Relaxed point defects in AuIn2 (Fm-3m)

Each is one defect in a periodic cell, named by the atoms that it adds and removes. Nearby atoms may have rearranged, and its site needn't be the most stable one. Unless it was free, the lattice is the bulk crystal's, which may come from another functional.

One Au vacancy (Au15In32), relaxed in r2SCAN:
47
Lattice="-6.5714 6.5714 -6.5714 6.5714 6.5714 -6.5714 6.5714 -6.5714 -6.5714" pbc="T T T"
In 4.92 4.92 -14.789
Au 3.263 3.263 -13.143
In 1.552 1.552 -11.591
In 4.925 1.652 -11.491
In 8.217 1.652 -11.491
In 1.652 4.925 -11.491
In 4.92 4.92 -11.497
In 1.652 8.217 -11.491
Au 3.263 0 -9.879
Au 9.879 0 -9.879
Au 0 3.263 -9.879
Au 0 9.879 -9.879
Au 6.571 3.308 -9.835
Au 3.308 6.571 -9.835
In 1.652 -1.652 -8.217
In 4.92 -1.646 -8.223
In 8.223 -1.646 -8.223
In 4.92 1.646 -8.223
In 8.223 1.646 -8.223
In -1.652 1.652 -8.217
In 1.652 1.652 -8.217
In -1.646 4.92 -8.223
In 1.646 4.92 -8.223
In -1.646 8.223 -8.223
In 1.646 8.223 -8.223
In 5.02 5.02 -8.123
Au 3.308 -3.308 -6.571
Au 0 0 -6.571
Au 6.571 0 -6.571
Au -3.308 3.308 -6.571
Au 3.308 3.308 -6.571
Au 0 6.571 -6.571
In 5.02 -5.02 -5.02
In -5.02 5.02 -5.02
In 5.02 5.02 -5.02
In 1.652 -1.652 -4.925
In 4.92 -1.646 -4.92
In 4.92 1.646 -4.92
In -1.652 1.652 -4.925
In 1.652 1.652 -4.925
In -1.646 4.92 -4.92
In 1.646 4.92 -4.92
Au 3.263 0 -3.263
Au 0 3.263 -3.263
In 1.552 -1.552 -1.552
In -1.552 1.552 -1.552
In 1.552 1.552 -1.552

One In vacancy (Au16In31), relaxed in r2SCAN:
47
Lattice="-6.5714 6.5714 -6.5714 6.5714 6.5714 -6.5714 6.5714 -6.5714 -6.5714" pbc="T T T"
In 4.938 1.668 -14.795
In 1.668 4.938 -14.795
In 4.971 4.971 -14.828
In 1.643 1.643 -14.603
Au 3.34 3.34 -13.197
Au 6.547 0.025 -13.117
Au 0.025 6.547 -13.117
In 4.938 -1.652 -11.474
In 1.643 -1.461 -11.5
In -1.461 1.643 -11.5
In 4.746 1.643 -11.5
In 8.214 1.643 -11.5
In 1.643 4.746 -11.5
In -1.652 4.938 -11.474
In 4.938 4.938 -11.526
In 1.643 8.214 -11.5
Au 9.882 0.025 -9.883
Au 6.547 3.26 -9.883
Au 3.26 6.547 -9.883
Au 0.025 9.882 -9.883
Au 3.34 -0.054 -9.803
Au -0.054 3.34 -9.803
In 1.643 1.643 -8.396
In 4.886 4.886 -8.257
In 1.668 -1.652 -8.205
In 4.971 -1.685 -8.172
In 4.938 1.617 -8.205
In 8.214 1.643 -8.214
In -1.652 1.668 -8.205
In 1.617 4.938 -8.205
In 8.189 4.919 -8.224
In -1.685 4.971 -8.172
In 1.643 8.214 -8.214
In 4.919 8.189 -8.224
Au 0.025 0.025 -6.596
Au 3.26 3.26 -6.596
Au 6.517 6.517 -6.626
Au 3.31 -3.311 -6.546
Au -3.311 3.31 -6.546
In 4.919 4.919 -4.954
In 1.643 -1.643 -4.929
In -1.643 1.643 -4.929
In 1.643 1.643 -4.929
In 4.929 1.643 -4.929
In 1.643 4.929 -4.929
Au 3.26 0.025 -3.261
Au 0.025 3.26 -3.261
